Relaxed structures: F-43m AlP(110) on Fm-3m LiH(100)

3 cells of AlP(110) on 8 of LiH(100), with [1-10] along [001]; the film is strained by +3.3% and −2.6% in the plane and +0.5% along its normal. The learned potential PET-MAD placed the film on the substrate, for up to three pairs of terminations. DFT then relaxed up to 6 Å on each side of the interface, with the rest of the substrate held and the rest of the film rigid, and the same atoms of each slab alone.

The interface (30 Al, 72 H, 72 Li and 30 P atoms), relaxed in r2SCAN+rVV10:
204
Lattice="2.822 2.822 0 -11.2882 11.2882 0 0 0 50.4" pbc="T T F"
H -1.411 1.412 7.136
H 1.411 1.412 7.136
H -4.233 4.234 7.136
H -1.411 4.234 7.136
H -7.055 7.056 7.136
H -4.233 7.056 7.136
H -9.877 9.878 7.136
H -7.055 9.878 7.136
Li -0.001 2.821 7.199
Li 2.821 2.821 7.199
Li -2.823 5.643 7.199
Li -0.001 5.643 7.199
Li -5.645 8.465 7.199
Li -2.823 8.465 7.199
Li -8.467 11.287 7.199
Li -5.645 11.287 7.199
H 0.001 0.001 9.122
Li 1.409 1.412 9.119
H -2.821 2.823 9.122
H 0.001 2.823 9.122
Li -1.413 4.234 9.119
Li 1.409 4.234 9.119
H -5.643 5.645 9.122
H -2.821 5.645 9.122
Li -4.235 7.056 9.119
Li -1.413 7.056 9.119
H -8.465 8.467 9.122
H -5.643 8.467 9.122
Li -7.057 9.878 9.119
Li -4.235 9.878 9.119
H -8.465 11.289 9.122
Li -7.057 12.7 9.119
Li 0 0 11.101
H -1.411 1.411 11.101
H 1.411 1.411 11.101
Li -2.822 2.822 11.101
Li 0 2.822 11.101
H -4.233 4.233 11.101
H -1.411 4.233 11.101
Li -5.644 5.644 11.101
Li -2.822 5.644 11.101
H -7.055 7.055 11.101
H -4.233 7.055 11.101
Li -8.466 8.466 11.101
Li -5.644 8.466 11.101
H -9.877 9.877 11.101
H -7.055 9.877 11.101
Li -8.466 11.288 11.101
H 0 0 13.096
Li -1.411 1.411 13.096
Li 1.411 1.411 13.096
H -2.822 2.822 13.096
H 0 2.822 13.096
Li -4.233 4.233 13.096
Li -1.411 4.233 13.096
H -5.644 5.644 13.096
H -2.822 5.644 13.096
Li -7.055 7.055 13.096
Li -4.233 7.055 13.096
H -8.466 8.466 13.096
H -5.644 8.466 13.096
Li -9.877 9.877 13.096
Li -7.055 9.877 13.096
H -8.466 11.288 13.096
Li 0 0 15.092
H -1.411 1.411 15.092
H 1.411 1.411 15.092
Li -2.822 2.822 15.092
Li 0 2.822 15.092
H -4.233 4.233 15.092
H -1.411 4.233 15.092
Li -5.644 5.644 15.092
Li -2.822 5.644 15.092
H -7.055 7.055 15.092
H -4.233 7.055 15.092
Li -8.466 8.466 15.092
Li -5.644 8.466 15.092
H -9.877 9.877 15.092
H -7.055 9.877 15.092
Li -8.466 11.288 15.092
H 0 0 17.087
Li -1.411 1.411 17.087
Li 1.411 1.411 17.087
H -2.822 2.822 17.087
H 0 2.822 17.087
Li -4.233 4.233 17.087
Li -1.411 4.233 17.087
H -5.644 5.644 17.087
H -2.822 5.644 17.087
Li -7.055 7.055 17.087
Li -4.233 7.055 17.087
H -8.466 8.466 17.087
H -5.644 8.466 17.087
Li -9.877 9.877 17.087
Li -7.055 9.877 17.087
H -8.466 11.288 17.087
Li 0.013 0.026 19.047
H -4.262 7.025 19.028
H -1.441 7.02 19.039
Li -2.83 8.419 19.042
Li -5.648 8.46 19.027
H -4.25 9.885 19.014
H -1.385 1.397 19.085
H 1.421 1.44 19.123
Li 0.013 2.819 19.12
H -1.425 4.211 19.051
Li -2.869 5.626 19.058
Li -0.012 5.619 19.07
Li -8.463 8.507 19.075
H -9.861 9.929 19.084
H -7.027 9.894 19.068
Li -8.428 11.313 19.12
Li -4.209 9.825 20.841
Li -1.445 4.194 20.916
H -2.939 8.426 20.924
H -0.089 5.642 21.034
H -8.394 11.39 20.995
H 0.01 2.853 21.122
H -2.89 5.53 21.082
Li -4.329 7.005 21.075
Li -1.529 7.011 21.057
H -5.63 8.428 21.052
H -8.319 8.452 21.101
Li -6.992 9.93 21.117
Li -9.82 12.739 21.055
Li -9.779 9.95 21.217
Li -1.448 1.483 21.351
H -11.234 11.33 21.49
H -1.628 6.907 22.873
H -6.692 9.868 22.948
H -4.552 6.859 22.978
H -1.683 1.88 23.113
Li -3.174 5.683 23.087
Li -5.592 8.367 23.128
Li -8.399 8.569 23.083
H -9.417 10.016 23.09
Li -0.276 5.753 23.233
Li -10.826 11.066 23.497
Li -2.734 8.212 23.796
Li -0.301 2.931 23.889
Li -7.953 10.742 24.047
H -1.149 4.611 24.367
H -4.442 8.804 24.435
H -8.619 12.375 24.428
P -7.542 8.764 25.633
P -0.108 1.148 25.676
P -3.921 4.859 25.655
Al -5.208 9.282 25.85
Al -1.622 5.353 25.851
Al -9.114 12.943 25.92
Al -4.749 5.798 27.645
Al -8.456 9.595 27.64
Al -1.017 2.026 27.654
P -0.53 4.356 27.674
P -4.259 8.147 27.675
P -7.976 11.927 27.691
P -0.036 1.098 29.603
P -3.805 4.857 29.607
Al -1.471 5.34 29.62
P -7.553 8.624 29.605
Al -5.218 9.107 29.617
Al -8.98 12.872 29.621
Al -0.987 2.049 31.553
P -0.501 4.386 31.554
Al -4.75 5.812 31.553
P -4.263 8.148 31.554
Al -8.512 9.574 31.553
P -8.026 11.911 31.554
P -0.03 1.093 33.495
P -3.793 4.856 33.495
Al -1.457 5.341 33.495
P -7.556 8.619 33.495
Al -5.22 9.104 33.495
Al -8.983 12.867 33.495
Al -0.987 2.049 35.436
P -0.501 4.386 35.437
Al -4.75 5.812 35.436
P -4.263 8.148 35.437
Al -8.512 9.574 35.436
P -8.026 11.911 35.437
P -0.03 1.093 37.378
P -3.793 4.856 37.378
Al -1.457 5.341 37.378
P -7.556 8.619 37.378
Al -5.22 9.104 37.378
Al -8.983 12.867 37.378
Al -0.998 2.063 39.293
P -0.518 4.404 39.332
Al -4.761 5.825 39.293
P -4.281 8.167 39.332
Al -8.523 9.588 39.293
P -8.044 11.93 39.332
P -0.031 1.095 41.241
P -3.794 4.857 41.241
P -7.556 8.62 41.241
Al -1.457 5.343 41.33
Al -5.22 9.106 41.33
Al -8.983 12.868 41.33
Al -1.272 2.332 42.776
Al -5.034 6.095 42.776
Al -8.797 9.858 42.776
P -0.609 4.491 43.361
P -4.371 8.254 43.361
P -8.134 12.016 43.361

The strained slab of F-43m AlP(110) alone (30 Al and 30 P atoms), relaxed in r2SCAN+rVV10:
60
Lattice="2.822 2.822 0 -11.2882 11.2882 0 0 0 32" pbc="T T F"
P -0.143 1.186 7.104
P -3.905 4.951 7.103
P -7.668 8.713 7.103
Al -1.746 5.615 7.69
Al -5.51 9.376 7.69
Al -9.273 13.138 7.691
Al -0.992 2.041 9.136
Al -4.756 5.802 9.136
Al -8.517 9.564 9.136
P -0.507 4.376 9.226
P -4.269 8.137 9.226
P -8.031 11.901 9.226
P -0.052 1.101 11.133
P -3.817 4.863 11.133
P -7.579 8.624 11.134
Al -1.473 5.343 11.174
Al -5.236 9.104 11.174
Al -8.998 12.868 11.174
Al -0.993 2.038 13.089
P -0.506 4.375 13.09
Al -4.755 5.801 13.089
P -4.269 8.137 13.09
Al -8.518 9.564 13.089
P -8.032 11.9 13.09
P -0.036 1.082 15.031
P -3.799 4.845 15.031
Al -1.463 5.331 15.031
P -7.561 8.608 15.031
Al -5.226 9.093 15.031
Al -8.988 12.856 15.031
Al -0.993 2.038 16.972
P -0.506 4.375 16.973
Al -4.755 5.801 16.972
P -4.269 8.137 16.973
Al -8.518 9.564 16.972
P -8.032 11.9 16.973
P -0.036 1.082 18.914
P -3.799 4.845 18.914
Al -1.463 5.331 18.913
P -7.561 8.608 18.914
Al -5.226 9.093 18.913
Al -8.988 12.856 18.913
Al -1.004 2.052 20.829
Al -4.766 5.815 20.829
Al -8.529 9.577 20.829
P -0.524 4.394 20.868
P -4.286 8.156 20.868
P -8.049 11.919 20.868
P -0.037 1.084 22.777
P -3.799 4.846 22.777
P -7.562 8.609 22.777
Al -1.463 5.332 22.866
Al -5.225 9.095 22.866
Al -8.988 12.858 22.866
Al -1.277 2.321 24.312
Al -5.04 6.084 24.312
Al -8.803 9.847 24.312
P -0.614 4.48 24.897
P -4.377 8.243 24.897
P -8.14 12.005 24.897
